Relaxed structures: BaAgSi

In BaAgSi, one Ba atom in 8 was replaced by Ca, Sr or La. All runs used one cell of 24 atoms, in which the atoms and the lattice relaxed.

Ca substituting for Ba in BaAgSi (P213), 1 in 8, relaxed in r2SCAN (VASP):
{"group": "R3", "cell": {"a": 9.649, "c": 24.091}, "sites": [["Ag", "3a", 0, 0, 0.1976], ["Ag", "3a", 0, 0, 0.7012], ["Ag", "9b", 0.102, 0.7016, 0.6006], ["Ag", "9b", 0.102, 0.71, 0.1004], ["Ba", "3a", 0, 0, 0.5556], ["Ba", "9b", 0.0193, 0.2617, 0.814], ["Ba", "9b", 0.022, 0.2586, 0.3161], ["Ca", "3a", 0, 0, 0.0436], ["Si", "3a", 0, 0, 0.4165], ["Si", "3a", 0, 0, 0.913], ["Si", "9b", 0.0395, 0.5931, 0.3632], ["Si", "9b", 0.0514, 0.6055, 0.8631]]}

Ca substituting for Ba in BaAgSi (P213), 1 in 8, relaxed in PBEsol (GPAW):
{"group": "R3", "cell": {"a": 9.541, "c": 23.835}, "sites": [["Ag", "3a", 0, 0, 0.1974], ["Ag", "3a", 0, 0, 0.7012], ["Ag", "9b", 0.1023, 0.7033, 0.6006], ["Ag", "9b", 0.1028, 0.7118, 0.1], ["Ba", "3a", 0, 0, 0.555], ["Ba", "9b", 0.0196, 0.2611, 0.8143], ["Ba", "9b", 0.0227, 0.2589, 0.316], ["Ca", "3a", 0, 0, 0.0454], ["Si", "3a", 0, 0, 0.4162], ["Si", "3a", 0, 0, 0.9135], ["Si", "9b", 0.0409, 0.5933, 0.3633], ["Si", "9b", 0.0511, 0.6051, 0.863]]}

Sr substituting for Ba in BaAgSi (P213), 1 in 8, relaxed in r2SCAN (VASP):
{"group": "R3", "cell": {"a": 9.709, "c": 23.985}, "sites": [["Ag", "3a", 0, 0, 0.1985], ["Ag", "3a", 0, 0, 0.7008], ["Ag", "9b", 0.1012, 0.7012, 0.6002], ["Ag", "9b", 0.1015, 0.7063, 0.0999], ["Ba", "3a", 0, 0, 0.5551], ["Ba", "9b", 0.0195, 0.2605, 0.8146], ["Ba", "9b", 0.0215, 0.2595, 0.3155], ["Si", "3a", 0, 0, 0.4153], ["Si", "3a", 0, 0, 0.9138], ["Si", "9b", 0.0462, 0.5984, 0.3626], ["Si", "9b", 0.0522, 0.605, 0.8624], ["Sr", "3a", 0, 0, 0.051]]}

Sr substituting for Ba in BaAgSi (P213), 1 in 8, relaxed in PBEsol (GPAW):
{"group": "R3", "cell": {"a": 9.602, "c": 23.727}, "sites": [["Ag", "3a", 0, 0, 0.1988], ["Ag", "3a", 0, 0, 0.7011], ["Ag", "9b", 0.1017, 0.7027, 0.6001], ["Ag", "9b", 0.1022, 0.7077, 0.0996], ["Ba", "3a", 0, 0, 0.5547], ["Ba", "9b", 0.0201, 0.2605, 0.8148], ["Ba", "9b", 0.0223, 0.2598, 0.3155], ["Si", "3a", 0, 0, 0.4151], ["Si", "3a", 0, 0, 0.9139], ["Si", "9b", 0.0468, 0.5984, 0.3626], ["Si", "9b", 0.0519, 0.6047, 0.8623], ["Sr", "3a", 0, 0, 0.0515]]}

La substituting for Ba in BaAgSi (P213), 1 in 8, relaxed in r2SCAN (VASP):
{"group": "R3", "cell": {"a": 9.675, "c": 24.027}, "sites": [["Ag", "3a", 0, 0, 0.1966], ["Ag", "3a", 0, 0, 0.7014], ["Ag", "9b", 0.0998, 0.6997, 0.6003], ["Ag", "9b", 0.1027, 0.7092, 0.1], ["Ba", "3a", 0, 0, 0.5552], ["Ba", "9b", 0.0183, 0.26, 0.8151], ["Ba", "9b", 0.0288, 0.2606, 0.3161], ["La", "3a", 0, 0, 0.043], ["Si", "3a", 0, 0, 0.4158], ["Si", "3a", 0, 0, 0.9154], ["Si", "9b", 0.0359, 0.5872, 0.3637], ["Si", "9b", 0.0512, 0.6044, 0.8623]]}

La substituting for Ba in BaAgSi (P213), 1 in 8, relaxed in PBEsol (GPAW):
{"group": "R3", "cell": {"a": 9.561, "c": 23.776}, "sites": [["Ag", "3a", 0, 0, 0.2985], ["Ag", "3a", 0, 0, 0.8037], ["Ag", "9b", 0.0345, 0.7672, 0.0662], ["Ag", "9b", 0.0444, 0.7699, 0.5671], ["Ba", "3a", 0, 0, 0.4453], ["Ba", "9b", 0.0921, 0.4071, 0.8514], ["Ba", "9b", 0.1022, 0.4059, 0.3506], ["La", "3a", 0, 0, 0.9562], ["Si", "3a", 0, 0, 0.0846], ["Si", "3a", 0, 0, 0.5843], ["Si", "9b", 0.113, 0.7288, 0.4711], ["Si", "9b", 0.1172, 0.7465, 0.9695]]}
